Relaxed structures: Fr3KBr4

A uniaxial stress strained Fr3KBr4 along [010]. Positive strain is tensile. The atoms and the rest of the lattice relaxed, so that the only stress is the imposed one.

Fr3KBr4 (Cmmm), relaxed in PBEsol (VASP):
{"group": "Cmmm", "cell": {"a": 10.15, "b": 14.316, "c": 5.057}, "sites": [["Br", "4h", 0.2316, 0.5, 0.5], ["Br", "4i", 0, 0.261, 0], ["Fr", "2a", 0, 0, 0], ["Fr", "4f", 0.25, 0.25, 0.5], ["K", "2b", 0, 0.5, 0]]}

Fr3KBr4 (Cmmm), relaxed in r2SCAN (VASP):
{"group": "Cmmm", "cell": {"a": 10.323, "b": 14.534, "c": 5.124}, "sites": [["Br", "4h", 0.2293, 0.5, 0.5], ["Br", "4i", 0, 0.2624, 0], ["Fr", "2a", 0, 0, 0], ["Fr", "4f", 0.25, 0.25, 0.5], ["K", "2b", 0, 0.5, 0]]}

Fr3KBr4 (Cmmm), -3% uniaxial strain along [010], relaxed in HSE06 (VASP):
{"group": "Cmmm", "cell": {"a": 10.404, "b": 14.17, "c": 5.182}, "sites": [["Br", "4h", 0.232, 0.5, 0.5], ["Br", "4i", 0, 0.2618, 0], ["Fr", "2a", 0, 0, 0], ["Fr", "4f", 0.25, 0.25, 0.5], ["K", "2b", 0, 0.5, 0]]}

Fr3KBr4 (Cmmm), -3% uniaxial strain along [010], relaxed in PBEsol (VASP):
{"group": "Cmmm", "cell": {"a": 10.186, "b": 13.886, "c": 5.075}, "sites": [["Br", "4h", 0.2312, 0.5, 0.5], ["Br", "4i", 0, 0.2619, 0], ["Fr", "2a", 0, 0, 0], ["Fr", "4f", 0.25, 0.25, 0.5], ["K", "2b", 0, 0.5, 0]]}

Fr3KBr4 (Cmmm), -3% uniaxial strain along [010], relaxed in r2SCAN (VASP):
{"group": "Cmmm", "cell": {"a": 10.354, "b": 14.1, "c": 5.142}, "sites": [["Br", "4h", 0.2289, 0.5, 0.5], ["Br", "4i", 0, 0.2631, 0], ["Fr", "2a", 0, 0, 0], ["Fr", "4f", 0.25, 0.25, 0.5], ["K", "2b", 0, 0.5, 0]]}

Fr3KBr4 (Cmmm), -1.5% uniaxial strain along [010], relaxed in HSE06 (VASP):
{"group": "Cmmm", "cell": {"a": 10.38, "b": 14.389, "c": 5.17}, "sites": [["Br", "4h", 0.2319, 0.5, 0.5], ["Br", "4i", 0, 0.2613, 0], ["Fr", "2a", 0, 0, 0], ["Fr", "4f", 0.25, 0.25, 0.5], ["K", "2b", 0, 0.5, 0]]}

Fr3KBr4 (Cmmm), -1.5% uniaxial strain along [010], relaxed in PBEsol (VASP):
{"group": "Cmmm", "cell": {"a": 10.168, "b": 14.101, "c": 5.066}, "sites": [["Br", "4h", 0.2314, 0.5, 0.5], ["Br", "4i", 0, 0.2614, 0], ["Fr", "2a", 0, 0, 0], ["Fr", "4f", 0.25, 0.25, 0.5], ["K", "2b", 0, 0.5, 0]]}

Fr3KBr4 (Cmmm), -1.5% uniaxial strain along [010], relaxed in r2SCAN (VASP):
{"group": "Cmmm", "cell": {"a": 10.341, "b": 14.318, "c": 5.134}, "sites": [["Br", "4h", 0.2293, 0.5, 0.5], ["Br", "4i", 0, 0.2628, 0], ["Fr", "2a", 0, 0, 0], ["Fr", "4f", 0.25, 0.25, 0.5], ["K", "2b", 0, 0.5, 0]]}

Fr3KBr4 (Cmmm), +1.5% uniaxial strain along [010], relaxed in HSE06 (VASP):
{"group": "Cmmm", "cell": {"a": 10.34, "b": 14.827, "c": 5.148}, "sites": [["Br", "4h", 0.2318, 0.5, 0.5], ["Br", "4i", 0, 0.2602, 0], ["Fr", "2a", 0, 0, 0], ["Fr", "4f", 0.25, 0.25, 0.5], ["K", "2b", 0, 0.5, 0]]}

Fr3KBr4 (Cmmm), +1.5% uniaxial strain along [010], relaxed in PBEsol (VASP):
{"group": "Cmmm", "cell": {"a": 10.134, "b": 14.531, "c": 5.048}, "sites": [["Br", "4h", 0.2317, 0.5, 0.5], ["Br", "4i", 0, 0.2605, 0], ["Fr", "2a", 0, 0, 0], ["Fr", "4f", 0.25, 0.25, 0.5], ["K", "2b", 0, 0.5, 0]]}

Fr3KBr4 (Cmmm), +1.5% uniaxial strain along [010], relaxed in r2SCAN (VASP):
{"group": "Cmmm", "cell": {"a": 10.307, "b": 14.754, "c": 5.116}, "sites": [["Br", "4h", 0.2293, 0.5, 0.5], ["Br", "4i", 0, 0.2619, 0], ["Fr", "2a", 0, 0, 0], ["Fr", "4f", 0.25, 0.25, 0.5], ["K", "2b", 0, 0.5, 0]]}

Fr3KBr4 (Cmmm), +3% uniaxial strain along [010], relaxed in HSE06 (VASP):
{"group": "Cmmm", "cell": {"a": 10.321, "b": 15.047, "c": 5.137}, "sites": [["Br", "4h", 0.2314, 0.5, 0.5], ["Br", "4i", 0, 0.2593, 0], ["Fr", "2a", 0, 0, 0], ["Fr", "4f", 0.25, 0.25, 0.5], ["K", "2b", 0, 0.5, 0]]}

Fr3KBr4 (Cmmm), +3% uniaxial strain along [010], relaxed in PBEsol (VASP):
{"group": "Cmmm", "cell": {"a": 10.117, "b": 14.745, "c": 5.039}, "sites": [["Br", "4h", 0.2316, 0.5, 0.5], ["Br", "4i", 0, 0.2599, 0], ["Fr", "2a", 0, 0, 0], ["Fr", "4f", 0.25, 0.25, 0.5], ["K", "2b", 0, 0.5, 0]]}

Fr3KBr4 (Cmmm), +3% uniaxial strain along [010], relaxed in r2SCAN (VASP):
{"group": "Cmmm", "cell": {"a": 10.294, "b": 14.972, "c": 5.108}, "sites": [["Br", "4h", 0.2292, 0.5, 0.5], ["Br", "4i", 0, 0.2612, 0], ["Fr", "2a", 0, 0, 0], ["Fr", "4f", 0.25, 0.25, 0.5], ["K", "2b", 0, 0.5, 0]]}

Fr3KBr4 (Cmmm), +3% uniaxial strain along [010], other dimensions held, relaxed in HSE06 (VASP):
{"group": "Cmmm", "cell": {"a": 10.366, "b": 15.047, "c": 5.156}, "sites": [["Br", "4h", 0.2316, 0.5, 0.5], ["Br", "4i", 0, 0.259, 0], ["Fr", "2a", 0, 0, 0], ["Fr", "4f", 0.25, 0.25, 0.5], ["K", "2b", 0, 0.5, 0]]}

Fr3KBr4 (Cmmm), +3% uniaxial strain along [010], other dimensions held, relaxed in PBEsol (VASP):
{"group": "Cmmm", "cell": {"a": 10.15, "b": 14.745, "c": 5.058}, "sites": [["Br", "4h", 0.232, 0.5, 0.5], ["Br", "4i", 0, 0.2594, 0], ["Fr", "2a", 0, 0, 0], ["Fr", "4f", 0.25, 0.25, 0.5], ["K", "2b", 0, 0.5, 0]]}

Fr3KBr4 (Cmmm), +3% uniaxial strain along [010], other dimensions held, relaxed in r2SCAN (VASP):
{"group": "Cmmm", "cell": {"a": 10.324, "b": 14.972, "c": 5.124}, "sites": [["Br", "4h", 0.2304, 0.5, 0.5], ["Br", "4i", 0, 0.2619, 0], ["Fr", "2a", 0, 0, 0], ["Fr", "4f", 0.25, 0.25, 0.5], ["K", "2b", 0, 0.5, 0]]}
